Relaxed structures: Pm-3m LaPb3(111) on P63/mmc Zr3Al3C5(0001)

3 cells of LaPb3(111) on 13 of Zr3Al3C5(0001), with [1-21] along [7-5-20]; the film is strained by +0.0% and +0.0% in the plane and +0.2% along its normal. The learned potential PET-MAD placed the film on the substrate, for up to three pairs of terminations. DFT then relaxed up to 6 Å on each side of the interface, with the rest of the substrate held and the rest of the film rigid, and the same atoms of each slab alone.

The interface (39 Al, 65 C, 15 La, 45 Pb and 39 Zr atoms), relaxed in r2SCAN+rVV10:
203
Lattice="-3.3443 11.5849 0 -8.3607 -8.6887 0 0 0 40.32" pbc="T T F"
Al -6.692 -5.795 7.109
Al -8.364 -2.898 7.109
Al -5.02 -2.898 7.109
Al -10.036 -0.002 7.109
Al -6.692 -0.002 7.109
Al -3.348 -0.002 7.109
Al -0.003 -0.002 7.109
Al -8.364 2.894 7.109
Al -5.02 2.894 7.109
Al -1.675 2.894 7.109
Al -6.692 5.79 7.109
Al -3.348 5.79 7.109
Al -5.02 8.687 7.109
C -8.364 -4.83 7.31
C -5.02 -4.83 7.31
C -10.036 -1.933 7.31
C -6.692 -1.933 7.31
C -3.348 -1.933 7.31
C -8.364 0.963 7.31
C -5.02 0.963 7.31
C -1.675 0.963 7.31
C -10.036 3.859 7.31
C -6.692 3.859 7.31
C -3.348 3.859 7.31
C -5.02 6.755 7.31
C -3.348 9.652 7.31
Al -8.359 -4.826 9.276
Al -5.015 -4.826 9.276
Al -10.031 -1.93 9.276
Al -6.687 -1.93 9.276
Al -3.343 -1.93 9.276
Al -8.359 0.967 9.276
Al -5.015 0.967 9.276
Al -1.671 0.967 9.276
Al -10.031 3.863 9.276
Al -6.687 3.863 9.276
Al -3.343 3.863 9.276
Al -5.015 6.759 9.276
Al -3.343 9.655 9.276
C -8.359 -8.688 10.157
C -6.687 -5.791 10.157
C -8.36 -2.895 10.157
C -5.015 -2.895 10.157
C -10.032 0.001 10.157
C -6.687 0.001 10.157
C -3.343 0.001 10.157
C -8.36 2.897 10.157
C -5.015 2.897 10.157
C -1.671 2.897 10.157
C -6.687 5.794 10.157
C -3.343 5.794 10.157
C -5.015 8.69 10.157
Zr -8.361 -6.758 11.581
Zr -6.688 -3.862 11.581
Zr -8.361 -0.965 11.581
Zr -5.016 -0.965 11.581
Zr -1.672 -0.965 11.581
Zr -10.033 1.931 11.581
Zr -6.689 1.931 11.581
Zr -3.344 1.931 11.581
Zr -8.361 4.827 11.581
Zr -5.016 4.827 11.581
Zr -1.672 4.827 11.581
Zr -6.689 7.723 11.581
Zr -3.344 7.723 11.581
C -8.361 -4.827 12.835
C -5.016 -4.827 12.835
C -10.033 -1.931 12.835
C -6.689 -1.931 12.835
C -3.344 -1.931 12.835
C -8.361 0.965 12.835
C -5.016 0.965 12.835
C -1.672 0.965 12.835
C -10.033 3.862 12.835
C -6.689 3.862 12.835
C -3.344 3.862 12.835
C -5.016 6.758 12.835
C -3.344 9.654 12.835
Zr -6.691 -5.793 14.235
Zr -8.361 -2.894 14.227
Zr -5.015 -2.895 14.223
Zr -10.034 0.003 14.229
Zr -6.691 0.002 14.228
Zr -3.345 0.005 14.236
Zr -0.002 0.002 14.228
Zr -8.362 2.897 14.229
Zr -5.017 2.899 14.227
Zr -1.672 2.898 14.225
Zr -6.687 5.797 14.224
Zr -3.342 5.795 14.234
Zr -5.019 8.692 14.225
C -8.364 -6.76 15.623
C -6.696 -3.871 15.604
C -8.367 -0.968 15.606
C -5.019 -0.958 15.605
C -1.679 -0.951 15.603
C -10.032 1.94 15.604
C -6.681 1.927 15.603
C -3.344 1.937 15.624
C -8.365 4.822 15.604
C -5.002 4.828 15.602
C -1.666 4.825 15.622
C -6.69 7.725 15.595
C -3.336 7.724 15.602
Zr -8.375 -4.822 16.891
Zr -5.004 -4.828 16.88
Zr -10.025 -1.923 16.895
Zr -6.694 -1.943 16.873
Zr -3.349 -1.941 16.881
Zr -8.361 0.965 16.899
Zr -5.029 0.969 16.895
Zr -1.658 0.979 16.892
Zr -10.027 3.849 16.895
Zr -3.34 3.844 16.892
Zr -6.674 3.863 16.871
Zr -5.021 6.768 16.88
Zr -3.353 9.664 16.872
C -5.021 -2.933 18.333
C -6.652 5.811 18.326
C -5.048 8.716 18.327
C -8.337 -2.9 18.398
C -10.039 0.016 18.39
C -6.695 -0.006 18.391
C -0.017 -0.011 18.398
C -8.345 2.897 18.389
C -5.02 2.923 18.395
C -1.67 2.899 18.401
C -6.662 -5.833 18.56
C -3.394 0.005 18.569
C -3.314 5.838 18.561
Al -5.086 -1.046 19.14
Al -8.253 4.81 19.14
Al -6.688 7.724 19.133
Al -3.383 7.827 19.138
Al -8.387 -6.786 19.195
Al -6.689 -3.883 19.184
Al -8.371 -0.971 19.163
Al -1.69 -0.949 19.184
Al -10.035 1.947 19.162
Al -6.674 1.929 19.162
Al -3.355 1.978 19.197
Al -4.992 4.837 19.179
Al -1.627 4.815 19.196
Pb -5.226 -3.115 21.607
Pb -6.398 5.726 21.574
Pb -5.092 8.965 21.581
Pb -8.778 -4.28 21.837
Pb -0.976 1.108 21.832
Pb -3.575 3.217 21.841
Pb -7.883 -0.89 21.918
Pb -10.165 1.459 21.914
Pb -7.018 2.311 21.914
La -6.272 -6.427 22.006
La -4.044 -0.044 21.986
La -2.996 6.459 21.998
Pb -9.19 -2.396 24.677
Pb -5.792 -1.409 24.739
Pb -5.007 1.925 24.663
Pb -10.859 3.359 24.653
Pb -7.555 4.376 24.726
La -6.679 7.722 24.716
Pb -3.349 8.644 24.718
Pb -6.674 -4.722 24.774
Pb -2.432 -0.534 24.788
La -8.352 0.958 24.791
La -1.663 2.908 24.792
Pb -4.257 5.27 24.767
Pb -8.057 -6.271 27.544
La -7.221 -2.892 27.544
Pb -3.876 -1.926 27.544
Pb -9.729 -0.478 27.544
Pb -6.385 0.487 27.544
Pb -3.04 1.452 27.544
Pb -8.893 2.901 27.544
La -5.548 3.866 27.544
Pb -2.204 4.831 27.544
Pb -8.057 6.279 27.544
Pb -4.712 7.245 27.544
La -3.876 10.624 27.544
La -4.431 0.013 30.26
La -9.448 4.84 30.26
La -2.759 6.771 30.26
Pb -8.562 -4.283 30.408
Pb -5.343 -3.352 30.416
Pb -7.754 -1.031 30.413
Pb -1.065 0.9 30.413
Pb -10.359 1.475 30.416
Pb -6.889 2.475 30.408
Pb -3.671 3.406 30.416
Pb -6.081 5.727 30.413
Pb -5.217 9.233 30.408
La -8.329 0.982 33
La -1.64 2.913 33
La -6.656 7.74 33
Pb -6.659 -4.796 33.284
Pb -9.146 -2.407 33.283
Pb -5.839 -1.451 33.28
Pb -2.458 -0.476 33.283
Pb -4.987 1.962 33.284
Pb -10.855 3.376 33.28
Pb -7.474 4.351 33.283
Pb -4.166 5.307 33.28
Pb -3.314 8.719 33.284

The strained slab of Pm-3m LaPb3(111) alone (15 La and 45 Pb atoms), relaxed in r2SCAN+rVV10:
60
Lattice="-3.3443 11.5849 0 -8.3607 -8.6887 0 0 0 25.6" pbc="T T F"
Pb -8.651 -4.416 7.071
Pb -5.157 -3.398 7.072
Pb -7.774 -0.869 7.067
Pb -1.086 1.06 7.067
Pb -10.174 1.429 7.071
Pb -6.98 2.343 7.07
Pb -3.485 3.36 7.071
Pb -6.101 5.889 7.069
Pb -5.306 9.101 7.07
La -4.397 0 7.327
La -9.413 4.827 7.328
La -2.725 6.757 7.327
Pb -6.708 -4.748 9.916
Pb -9.144 -2.413 9.94
Pb -5.901 -1.482 9.916
Pb -2.456 -0.48 9.941
Pb -5.036 2.01 9.914
Pb -10.917 3.345 9.916
Pb -7.472 4.342 9.94
Pb -4.229 5.276 9.916
Pb -3.367 8.767 9.915
La -8.36 0.976 10.123
La -1.67 2.91 10.123
La -6.688 7.735 10.121
Pb -8.066 -6.268 12.807
La -7.229 -2.889 12.807
Pb -3.885 -1.924 12.807
Pb -9.738 -0.476 12.807
Pb -6.394 0.49 12.807
Pb -3.049 1.455 12.807
Pb -8.902 2.903 12.807
La -5.557 3.869 12.807
Pb -2.213 4.834 12.807
Pb -8.066 6.282 12.807
Pb -4.721 7.247 12.807
La -3.885 10.626 12.807
La -4.44 0.016 15.523
La -9.457 4.843 15.523
La -2.768 6.774 15.523
Pb -8.57 -4.28 15.671
Pb -5.352 -3.349 15.679
Pb -7.763 -1.029 15.676
Pb -1.074 0.902 15.676
Pb -10.368 1.478 15.679
Pb -6.898 2.478 15.671
Pb -3.68 3.409 15.679
Pb -6.09 5.729 15.676
Pb -5.226 9.236 15.671
La -8.338 0.985 18.264
La -1.649 2.916 18.264
La -6.665 7.743 18.264
Pb -6.668 -4.794 18.547
Pb -9.155 -2.404 18.546
Pb -5.848 -1.448 18.543
Pb -2.466 -0.474 18.546
Pb -4.995 1.964 18.547
Pb -10.864 3.379 18.543
Pb -7.483 4.353 18.546
Pb -4.175 5.31 18.543
Pb -3.323 8.722 18.547

The interface (39 Al, 65 C, 15 La, 45 Pb and 39 Zr atoms), relaxed in r2SCAN+rVV10:
203
Lattice="-3.3443 11.5849 0 -8.3607 -8.6887 0 0 0 40.32" pbc="T T F"
Al -8.36 -6.756 7.124
Al -6.688 -3.86 7.124
Al -8.36 -0.964 7.124
Al -5.016 -0.964 7.124
Al -1.671 -0.964 7.124
Al -10.032 1.932 7.124
Al -6.688 1.932 7.124
Al -3.344 1.932 7.124
Al -8.36 4.829 7.124
Al -5.016 4.829 7.124
Al -1.671 4.829 7.124
Al -6.688 7.725 7.124
Al -3.344 7.725 7.124
C -6.687 -5.793 7.561
C -8.359 -2.897 7.561
C -5.015 -2.897 7.561
C -10.031 0 7.561
C -6.687 0 7.561
C -3.343 0 7.561
C -11.703 2.896 7.561
C -8.359 2.896 7.561
C -5.015 2.896 7.561
C -1.671 2.896 7.561
C -6.687 5.792 7.561
C -3.343 5.792 7.561
C -5.015 8.688 7.561
Zr -8.362 -4.827 9.343
Zr -5.018 -4.827 9.343
Zr -10.034 -1.931 9.343
Zr -6.69 -1.931 9.343
Zr -3.346 -1.931 9.343
Zr -8.362 0.966 9.343
Zr -5.018 0.966 9.343
Zr -1.674 0.966 9.343
Zr -10.034 3.862 9.343
Zr -6.69 3.862 9.343
Zr -3.346 3.862 9.343
Zr -5.018 6.758 9.343
Zr -3.346 9.654 9.343
C -8.362 -6.759 10.552
C -6.69 -3.863 10.552
C -8.362 -0.967 10.552
C -5.018 -0.967 10.552
C -1.673 -0.967 10.552
C -10.034 1.929 10.552
C -6.69 1.929 10.552
C -3.345 1.929 10.552
C -8.362 4.826 10.552
C -5.018 4.826 10.552
C -1.673 4.826 10.552
C -6.69 7.722 10.552
C -3.345 7.722 10.552
Zr -6.688 -5.792 11.951
Zr -8.361 -2.896 11.951
Zr -5.016 -2.896 11.951
Zr -10.033 0 11.951
Zr -6.689 0 11.951
Zr -3.344 0 11.951
Zr 0 0 11.951
Zr -8.361 2.896 11.951
Zr -5.016 2.896 11.951
Zr -1.672 2.896 11.951
Zr -6.689 5.793 11.951
Zr -3.344 5.793 11.951
Zr -5.016 8.689 11.951
C -8.361 -4.827 13.335
C -5.016 -4.827 13.335
C -10.033 -1.931 13.335
C -6.689 -1.931 13.335
C -3.344 -1.931 13.335
C -8.361 0.965 13.335
C -5.016 0.965 13.335
C -1.672 0.965 13.335
C -10.033 3.862 13.335
C -6.689 3.862 13.335
C -3.344 3.862 13.335
C -5.016 6.758 13.335
C -3.344 9.654 13.335
Zr -8.351 -6.752 14.598
Zr -6.695 -3.867 14.599
Zr -8.361 -0.959 14.58
Zr -5.015 -0.966 14.607
Zr -1.663 -0.969 14.6
Zr -10.041 1.936 14.598
Zr -6.689 1.939 14.599
Zr -3.337 1.929 14.58
Zr -8.36 4.816 14.598
Zr -5.023 4.822 14.606
Zr -1.663 4.823 14.605
Zr -6.692 7.718 14.58
Zr -3.344 7.732 14.605
C -6.705 -5.805 16.123
C -8.352 -2.896 16.063
C -10.039 0.012 16.073
C -11.687 2.891 16.128
C -8.366 2.92 16.122
C -5.024 2.891 16.065
C -1.663 2.897 16.07
C -6.695 5.785 16.072
C -5.021 8.698 16.067
C -5.016 -2.912 16.195
C -6.708 0.009 16.195
C -3.331 0.011 16.195
C -3.345 5.794 16.225
Al -5.016 -4.903 16.864
Al -8.379 -4.804 16.899
Al -6.729 -1.959 16.877
Al -9.92 -1.872 16.871
Al -3.3 -1.95 16.877
Al -8.43 1.009 16.864
Al -5.023 1.015 16.875
Al -1.608 1.008 16.865
Al -3.351 3.736 16.873
Al -10.033 3.863 16.926
Al -6.664 3.867 16.901
Al -5.122 6.827 16.874
Al -3.355 9.629 16.902
Al -3.342 5.793 18.346
Al -5.014 -2.951 18.672
Al -6.744 0.027 18.665
Al -3.301 0.033 18.667
Al -6.717 -5.786 18.946
C -5.001 -4.868 18.86
C -8.357 -4.792 18.881
C -10.069 -1.96 18.883
C -6.65 -1.904 18.915
C -3.386 -1.905 18.916
C -5.02 0.918 18.911
C -8.409 0.976 18.86
C -1.649 1.005 18.863
C -6.665 3.844 18.885
C -3.358 3.91 18.884
C -4.971 6.742 18.887
C -3.376 9.642 18.89
Al -3.34 11.562 18.945
Al -10.074 -0.025 19.048
Al -8.347 2.921 18.957
C -10.038 3.864 19.023
Al -8.355 -2.875 19.104
Al -5.004 2.879 19.102
Al -1.675 2.951 19.06
Al -6.648 5.771 19.053
Al -5.04 8.684 19.106
La -5.029 -0.957 21.021
La -3.378 5.797 21.124
Pb -5.523 -4.492 21.396
Pb -1.718 0.413 21.402
Pb -7.847 1.233 21.402
Pb -9.171 -5.22 21.946
Pb -10.986 0.519 21.927
La -10.06 3.874 21.897
Pb -6.69 4.74 21.934
Pb -8.447 -1.799 22.042
Pb -4.066 2.408 22.04
Pb -5.955 8.105 22.039
Pb -4.481 -2.834 24.628
Pb -10.37 -1.459 24.604
Pb -6.931 -0.514 24.628
Pb -3.667 0.457 24.619
Pb -2.819 3.898 24.612
Pb -5.279 6.273 24.603
Pb -8.659 -7.233 24.709
Pb -9.463 1.902 24.675
Pb -8.63 5.336 24.695
La -7.815 -3.862 24.839
La -6.157 2.888 24.826
La -4.462 9.676 24.829
Pb -7.263 -5.785 27.55
Pb -9.771 -3.372 27.55
Pb -6.426 -2.406 27.55
Pb -3.082 -1.441 27.55
La -8.935 0.007 27.55
Pb -5.59 0.973 27.55
La -2.246 1.938 27.55
Pb -11.443 2.421 27.55
Pb -8.099 3.386 27.55
Pb -4.754 4.352 27.55
La -7.263 6.765 27.55
Pb -3.918 7.731 27.55
La -5.042 -0.961 30.266
La -10.058 3.866 30.266
La -3.37 5.797 30.266
Pb -9.269 -5.357 30.414
Pb -5.798 -4.359 30.419
Pb -8.403 -1.851 30.422
Pb -1.715 0.08 30.422
Pb -10.815 0.468 30.419
Pb -7.597 1.401 30.414
Pb -4.126 2.399 30.419
Pb -6.731 4.907 30.422
Pb -5.925 8.159 30.414
La -7.832 -3.862 33.007
La -6.16 2.896 33.007
La -4.488 9.654 33.007
Pb -8.682 -7.239 33.29
Pb -4.477 -2.914 33.289
Pb -10.322 -1.429 33.286
Pb -7.01 -0.481 33.29
Pb -3.633 0.502 33.286
Pb -9.493 1.913 33.289
Pb -2.805 3.843 33.289
Pb -8.65 5.329 33.286
Pb -5.338 6.277 33.29
